Relaxed surfaces of LaRh3 (P63/mmc)

Miller indices refer to the conventional cell with roughly a = 5.3 Å, c = 17.7 Å. A slab's termination, or an adsorbate's site, needn't be the most stable one. Unless it was free, the lattice is the bulk crystal's, which may come from another functional.

A (0001) slab (6 La and 18 Rh atoms), relaxed in RPBE with the first 15 atoms held:
24
Lattice="5.3916 0 0 -2.6958 4.6693 0 0 0 32.8094" pbc="T T F"
Rh 0 0 12.305
La 2.696 1.556 12.305
Rh 0 3.113 12.305
Rh 0 1.555 14.487
Rh -1.349 3.892 14.487
Rh 1.349 3.892 14.487
La 2.696 1.556 16.019
Rh 0 0 16.791
La 0 3.113 17.563
Rh 1.347 0.777 19.095
Rh 4.045 0.777 19.095
Rh 2.696 3.114 19.095
Rh 0 0 21.276
Rh 2.696 1.556 21.276
La 0 3.113 21.276
Rh 0 0 7.996
La 2.696 1.556 8.457
Rh 0 1.567 10.14
Rh -1.339 3.886 10.14
Rh 1.339 3.886 10.14
Rh 1.348 0.778 23.452
Rh 4.043 0.778 23.452
Rh 2.696 3.112 23.452
La 0 3.113 24.898

A (0001) slab with H added as an adsorbate (1 H, 6 La and 18 Rh atoms), relaxed in RPBE with the first 19 atoms held:
25
Lattice="5.3916 0 0 -2.6958 4.6693 0 0 0 32.8094" pbc="T T F"
La 0 3.113 6.661
Rh 1.348 0.778 8.108
Rh 4.043 0.778 8.108
Rh 2.696 3.112 8.108
Rh 0 0 10.283
Rh 2.696 1.556 10.283
La 0 3.113 10.283
Rh 1.347 0.777 12.464
Rh 4.045 0.777 12.464
Rh 2.696 3.114 12.464
La 0 3.113 13.996
Rh 0 0 14.769
La 2.696 1.556 15.541
Rh 0 1.555 17.073
Rh -1.349 3.892 17.073
Rh 1.349 3.892 17.073
Rh 0 0 19.254
La 2.696 1.556 19.254
Rh 0 3.113 19.254
Rh 0 1.512 21.412
Rh -1.345 3.835 21.423
Rh 1.345 3.835 21.423
La 2.696 1.495 23.217
Rh 2.696 4.516 23.58
H 2.696 3.475 24.877

A (0001) slab with H added as an adsorbate (1 H, 6 La and 18 Rh atoms), relaxed in RPBE with the first 20 atoms held:
25
Lattice="5.3916 0 0 -2.6958 4.6693 0 0 0 32.8094" pbc="T T F"
Rh 0 0 6.746
La 2.696 1.556 7.207
Rh 0 1.567 8.89
Rh -1.339 3.886 8.89
Rh 1.339 3.886 8.89
Rh 0 0 11.055
La 2.696 1.556 11.055
Rh 0 3.113 11.055
Rh 0 1.555 13.237
Rh -1.349 3.892 13.237
Rh 1.349 3.892 13.237
La 2.696 1.556 14.769
Rh 0 0 15.541
La 0 3.113 16.313
Rh 1.347 0.777 17.845
Rh 4.045 0.777 17.845
Rh 2.696 3.114 17.845
Rh 0 0 20.026
Rh 2.696 1.556 20.026
La 0 3.113 20.026
Rh 1.338 0.773 22.206
Rh 4.053 0.773 22.206
Rh 2.696 3.124 22.206
H 2.694 1.557 23.279
La -0.001 3.113 23.634

A (0001) slab with H added as an adsorbate (1 H, 6 La and 18 Rh atoms), relaxed in RPBE with the first 20 atoms held:
25
Lattice="5.3916 0 0 -2.6958 4.6693 0 0 0 32.8094" pbc="T T F"
Rh 0 0 6.746
La 2.696 1.556 7.207
Rh 0 1.567 8.89
Rh -1.339 3.886 8.89
Rh 1.339 3.886 8.89
Rh 0 0 11.055
La 2.696 1.556 11.055
Rh 0 3.113 11.055
Rh 0 1.555 13.237
Rh -1.349 3.892 13.237
Rh 1.349 3.892 13.237
La 2.696 1.556 14.769
Rh 0 0 15.541
La 0 3.113 16.313
Rh 1.347 0.777 17.845
Rh 4.045 0.777 17.845
Rh 2.696 3.114 17.845
Rh 0 0 20.026
Rh 2.696 1.556 20.026
La 0 3.113 20.026
Rh 1.359 0.784 22.209
Rh 4.031 0.785 22.21
Rh 2.696 3.101 22.209
H -2.69 4.666 23.271
La 0.003 3.111 23.639

A (0001) slab with H added as an adsorbate (1 H, 6 La and 18 Rh atoms), relaxed in RPBE with the first 19 atoms held:
25
Lattice="5.3916 0 0 -2.6958 4.6693 0 0 0 32.8094" pbc="T T F"
La 0 3.113 6.661
Rh 1.348 0.778 8.108
Rh 4.043 0.778 8.108
Rh 2.696 3.112 8.108
Rh 0 0 10.283
Rh 2.696 1.556 10.283
La 0 3.113 10.283
Rh 1.347 0.777 12.464
Rh 4.045 0.777 12.464
Rh 2.696 3.114 12.464
La 0 3.113 13.996
Rh 0 0 14.769
La 2.696 1.556 15.541
Rh 0 1.555 17.073
Rh -1.349 3.892 17.073
Rh 1.349 3.892 17.073
Rh 0 0 19.254
La 2.696 1.556 19.254
Rh 0 3.113 19.254
Rh 0 1.551 21.401
Rh -1.341 3.878 21.423
Rh 1.341 3.878 21.423
La 2.696 1.506 23.236
Rh 0 0.208 23.581
H 0 1.279 24.83
